Relaxed crystal structures

CuSiO3 (Pmma), relaxed in r2SCAN+U:
{"group": "Pmma", "cell": {"a": 8.747, "b": 2.836, "c": 4.66}, "sites": [["Cu", "2d", 0, 0.5, 0.5], ["Si", "2e", 0.25, 0, 0.0976], ["O", "2f", 0.25, 0.5, 0.911], ["O", "4i", 0.0965, 0, 0.2905]]}

Cu2B2O5 (P-1), relaxed in r2SCAN+U:
{"group": "P-1", "cell": {"a": 2.954, "b": 6.778, "c": 9.255, "alpha": 108.41, "beta": 89.99, "gamma": 90.2}, "sites": [["Cu", "2i", 0.7451, 0.2095, 0.3613], ["Cu", "2i", 0.2382, 0.3601, 0.0964], ["B", "2i", 0.675, 0.6616, 0.3485], ["B", "2i", 0.326, 0.8752, 0.1842], ["O", "2i", 0.2559, 0.7218, 0.0493], ["O", "2i", 0.2435, 0.0822, 0.2105], ["O", "2i", 0.7308, 0.4683, 0.2427], ["O", "2i", 0.5152, 0.8288, 0.3076], ["O", "2i", 0.7545, 0.6935, 0.4983]]}

CuSiO3 (P-1), relaxed in r2SCAN+U:
{"group": "P-1", "cell": {"a": 5.318, "b": 6.468, "c": 7.237, "alpha": 82.12, "beta": 70.14, "gamma": 73.23}, "sites": [["Cu", "2i", 0.2207, 0.26, 0.2556], ["Cu", "2i", 0.2664, 0.902, 0.6171], ["Si", "2i", 0.2271, 0.3839, 0.6938], ["Si", "2i", 0.296, 0.7851, 0.1153], ["O", "2i", 0.0917, 0.6199, 0.1692], ["O", "2i", 0.1226, 0.9915, 0.2498], ["O", "2i", 0.1698, 0.6298, 0.604], ["O", "2i", 0.3408, 0.1993, 0.5316], ["O", "2i", 0.3998, 0.8357, 0.8825], ["O", "2i", 0.4284, 0.343, 0.8253]]}

ZnSiO3 (C2/c), no spin, relaxed in r2SCAN+U:
{"group": "C2/c", "cell": {"a": 9.801, "b": 9.204, "c": 5.294, "beta": 111.72}, "sites": [["Zn", "4e", 0, 0.109, 0.25], ["Zn", "4e", 0, 0.7661, 0.25], ["Si", "8f", 0.1976, 0.4154, 0.2334], ["O", "8f", 0.1207, 0.2606, 0.1253], ["O", "8f", 0.1231, 0.0865, 0.644], ["O", "8f", 0.1448, 0.4735, 0.4738]]}

Cu3(AsO4)2 (P-1), relaxed in r2SCAN+U:
{"group": "P-1", "cell": {"a": 5.041, "b": 5.45, "c": 6.362, "alpha": 70.98, "beta": 86.66, "gamma": 68.41}, "sites": [["Cu", "1a", 0, 0, 0], ["Cu", "2i", 0.2672, 0.207, 0.325], ["As", "2i", 0.3619, 0.3517, 0.7801], ["O", "2i", 0.8579, 0.3263, 0.3582], ["O", "2i", 0.3144, 0.6486, 0.1642], ["O", "2i", 0.2209, 0.2122, 0.0218], ["O", "2i", 0.3778, 0.1311, 0.6348]]}

CuSiO3 (Pbcn), relaxed in r2SCAN+U:
{"group": "Pbcn", "cell": {"a": 9.362, "b": 8.929, "c": 5.323}, "sites": [["Cu", "4c", 0, 0.1078, 0.75], ["Cu", "4c", 0, 0.244, 0.25], ["Si", "8d", 0.2927, 0.0895, 0.0433], ["O", "8d", 0.1189, 0.0968, 0.0426], ["O", "8d", 0.3732, 0.2491, 0.0275], ["O", "8d", 0.3453, 0.9994, 0.2918]]}

CuSiO3 (P21/c), relaxed in r2SCAN+U:
{"group": "P2_1/c", "cell": {"a": 5.306, "b": 9.293, "c": 9.037, "beta": 93.78}, "sites": [["Cu", "4e", 0.2369, 0.9907, 0.2517], ["Cu", "4e", 0.7332, 0.0035, 0.1006], ["Si", "4e", 0.0574, 0.2097, 0.6154], ["Si", "4e", 0.5395, 0.2029, 0.4371], ["O", "4e", 0.037, 0.1176, 0.1156], ["O", "4e", 0.5638, 0.1212, 0.928], ["O", "4e", 0.7891, 0.145, 0.5388], ["O", "4e", 0.2963, 0.1589, 0.5279], ["O", "4e", 0.057, 0.1325, 0.7759], ["O", "4e", 0.513, 0.1195, 0.2816]]}

Cu3(AsO4)2 (P21/c), relaxed in r2SCAN+U:
{"group": "P2_1/a", "cell": {"a": 5.093, "b": 11.612, "c": 5.402, "beta": 111.64}, "sites": [["Cu", "2a", 0, 0, 0], ["Cu", "4e", 0.254, 0.1628, 0.6406], ["As", "4e", 0.6083, 0.1154, 0.2366], ["O", "4e", 0.8265, 0.1872, 0.5103], ["O", "4e", 0.5917, 0.1853, 0.9606], ["O", "4e", 0.3042, 0.0829, 0.2806], ["O", "4e", 0.2113, 0.0095, 0.7685]]}

Cu3(AsO4)2 (P21/c), relaxed in PBE0:
{"group": "P2_1/a", "cell": {"a": 5.111, "b": 11.652, "c": 5.44, "beta": 112.12}, "sites": [["Cu", "2a", 0, 0, 0], ["Cu", "4e", 0.248, 0.164, 0.6446], ["As", "4e", 0.6103, 0.114, 0.2343], ["O", "4e", 0.8275, 0.1886, 0.5023], ["O", "4e", 0.5889, 0.1824, 0.9575], ["O", "4e", 0.3086, 0.0822, 0.276], ["O", "4e", 0.207, 0.0093, 0.7682]]}
